Relaxed structures: Li2RuBr6

In Li2RuBr6, a fraction x of the Li atoms was replaced by Cu. Every composition used one cell of 9 atoms with 2 of these sites, and the atoms and the lattice relaxed.

Li2RuBr6 (R-3), spin-polarized, relaxed in rev-vdW-DF2 (VASP):
{"group": "R-3", "cell": {"a": 6.514, "c": 17.85}, "sites": [["Br", "18f", 0.006, 0.6907, 0.0816], ["Li", "6c", 0, 0, 0.3304], ["Ru", "3a", 0, 0, 0]]}

Li2RuBr6 (R-3), spin-polarized, relaxed in LDA (GPAW):
{"group": "R-3", "cell": {"a": 6.364, "c": 17.185}, "sites": [["Br", "18f", 0.0081, 0.6903, 0.0835], ["Li", "6c", 0, 0, 0.3297], ["Ru", "3a", 0, 0, 0]]}

LiCuRuBr6 (R3), spin-polarized, relaxed in LDA (GPAW):
{"group": "R3", "cell": {"a": 6.341, "c": 17.182}, "sites": [["Br", "9b", 0.0057, 0.6842, 0.9187], ["Br", "9b", 0.0076, 0.3525, 0.7479], ["Cu", "3a", 0, 0, 0.3321], ["Li", "3a", 0, 0, 0.6678], ["Ru", "3a", 0, 0, 0.0004]]}

Cu2RuBr6 (R-3), spin-polarized, relaxed in LDA (GPAW) (doubtful):
{"group": "R-3", "cell": {"a": 6.347, "c": 16.733}, "sites": [["Br", "18f", 0.0023, 0.6794, 0.0814], ["Cu", "6c", 0, 0, 0.3318], ["Ru", "3a", 0, 0, 0]]}
